Relaxed surfaces of Ba2Na2O3 (R-3m)

Miller indices refer to the conventional cell with roughly a = 3.9 Å, c = 28.6 Å. A slab's termination, or an adsorbate's site, needn't be the most stable one. Unless it was free, the lattice is the bulk crystal's, which may come from another functional.

A (0001) slab (4 Ba, 4 Na and 6 O atoms), relaxed in r2SCAN+rVV10:
14
Lattice="3.8963 0 0 -1.9481 3.3743 0 0 0 33.2896" pbc="T T F"
Na 0 0 7.89
O 1.948 1.125 8.726
Ba 0 2.25 10.294
O 0 0 11.888
Ba 1.948 1.125 13.48
O 0 2.25 15.05
Na 0 0 15.878
Na 0 2.25 17.412
O 0 0 18.239
Ba 1.948 1.125 19.809
O 0 2.25 21.402
Ba 0 0 22.996
O 1.948 1.125 24.564
Na 0 2.25 25.4

A (01-15) slab (8 Ba, 8 Na and 12 O atoms), relaxed in r2SCAN+rVV10:
28
Lattice="3.8963 0 0 1.9481 11.0503 0 0 0 26.2631" pbc="T T F"
Na 3.896 3.408 8.013
Ba 3.896 0.231 8.634
O 1.948 2.149 8.554
Ba 1.948 7.399 8.903
O 3.896 9.356 8.913
O 3.896 5.468 9.221
Na 1.948 4.191 9.716
Na 1.948 1.715 10.829
O 3.896 0.433 11.294
O 1.948 7.558 11.509
Ba 3.896 9.54 11.501
Ba 3.896 5.674 11.832
O 1.948 3.741 12.042
Na 3.896 2.469 12.567
Na 1.948 11.045 13.697
O 3.896 9.773 14.221
Ba 1.948 7.84 14.431
Ba 1.948 3.975 14.762
O 3.896 5.956 14.754
O 3.896 2.031 14.969
Na 1.948 0.749 15.434
Na 3.896 9.323 16.547
O 1.948 8.046 17.042
O 1.948 4.158 17.35
Ba 3.896 6.115 17.36
Ba 3.896 2.233 17.629
O 1.948 0.315 17.709
Na 1.948 10.106 18.25

A (01-18) slab (10 Ba, 10 Na and 15 O atoms), relaxed in r2SCAN+rVV10:
35
Lattice="3.8963 0 0 0 13.0937 0 0 0 26.6828" pbc="T T F"
Na 1.948 3.446 8.1
O 0 4.775 8.122
Ba 1.948 6.598 8.173
O 0 8.484 8.638
Ba 1.948 10.332 8.742
Na 1.948 0.357 8.801
O 0 12.22 9.055
O 1.948 2.243 10.218
Na 0 0.933 10.558
Ba 0 4.211 10.61
O 1.948 6.148 10.849
Ba 0 8.045 11.192
Na 0 11.344 11.187
O 1.948 9.996 11.406
O 0 0.009 12.77
Ba 1.948 1.894 13.038
Na 1.948 11.706 13.04
O 0 3.819 13.341
Ba 1.948 5.743 13.645
Na 1.948 9.025 13.643
O 0 7.628 13.913
O 1.948 10.735 15.277
Na 0 9.387 15.496
Ba 0 12.686 15.491
O 1.948 1.489 15.834
Ba 0 3.426 16.073
Na 0 6.704 16.124
O 1.948 5.394 16.465
O 0 8.511 17.628
Na 1.948 7.28 17.882
Ba 1.948 10.399 17.94
O 0 12.247 18.045
Ba 1.948 1.039 18.509
O 0 2.862 18.561
Na 1.948 4.191 18.583

A (0001) slab (6 Ba, 6 Na and 9 O atoms), relaxed in r2SCAN+rVV10 with the first 9 atoms held:
21
Lattice="3.8963 0 0 -1.9481 3.3743 0 0 0 42.8018" pbc="T T F"
Na 0 0 15.877
Na 0 2.25 17.412
O 0 0 18.239
Ba 1.948 1.125 19.808
O 0 2.25 21.401
Ba 0 0 22.994
O 1.948 1.125 24.563
Na 0 2.25 25.39
Na 1.948 1.125 26.924
Na 0 0 7.89
O 1.948 1.125 8.726
Ba 0 2.25 10.294
O 0 0 11.888
Ba 1.948 1.125 13.48
O 0 2.25 15.05
O 0 2.25 27.752
Ba 0 0 29.321
O 1.948 1.125 30.914
Ba 0 2.25 32.508
O 0 0 34.076
Na 1.948 1.125 34.912

A (01-15) slab (12 Ba, 12 Na and 18 O atoms), relaxed in r2SCAN+rVV10 with the first 14 atoms held:
42
Lattice="3.8963 0 0 1.9481 11.0503 0 0 0 32.0723" pbc="T T F"
Na 0 -0.001 13.709
O 3.896 9.765 14.257
Ba 1.948 7.842 14.426
O 3.896 5.899 14.584
Ba 1.948 3.955 14.741
O 3.896 2.032 14.911
Na 1.948 0.748 15.458
Na 3.896 9.332 16.614
O 1.948 8.048 17.161
Ba 3.896 6.125 17.331
O 1.948 4.181 17.488
Ba 3.896 2.238 17.646
O 1.948 0.314 17.816
Na 1.948 10.081 18.363
Na 3.896 3.416 7.991
O 1.948 2.146 8.548
Ba 3.896 0.232 8.627
Ba 1.948 7.396 8.904
O 3.896 9.353 8.915
O 3.896 5.474 9.185
Na 1.948 4.19 9.708
Na 1.948 1.709 10.823
O 3.896 0.428 11.291
O 1.948 7.583 11.549
Ba 3.896 9.543 11.498
Ba 3.896 5.67 11.83
O 1.948 3.731 12.045
Na 3.896 2.466 12.546
Na 1.948 7.614 19.526
O 3.896 6.349 20.027
Ba 1.948 4.41 20.242
O 3.896 2.497 20.523
Ba 1.948 0.537 20.574
O 1.948 9.652 20.781
Na 3.896 8.37 21.249
Na 3.896 5.89 22.365
O 1.948 4.606 22.888
O 1.948 0.726 23.158
Ba 3.896 2.684 23.168
Ba 1.948 9.847 23.445
O 3.896 7.934 23.525
Na 1.948 6.664 24.081
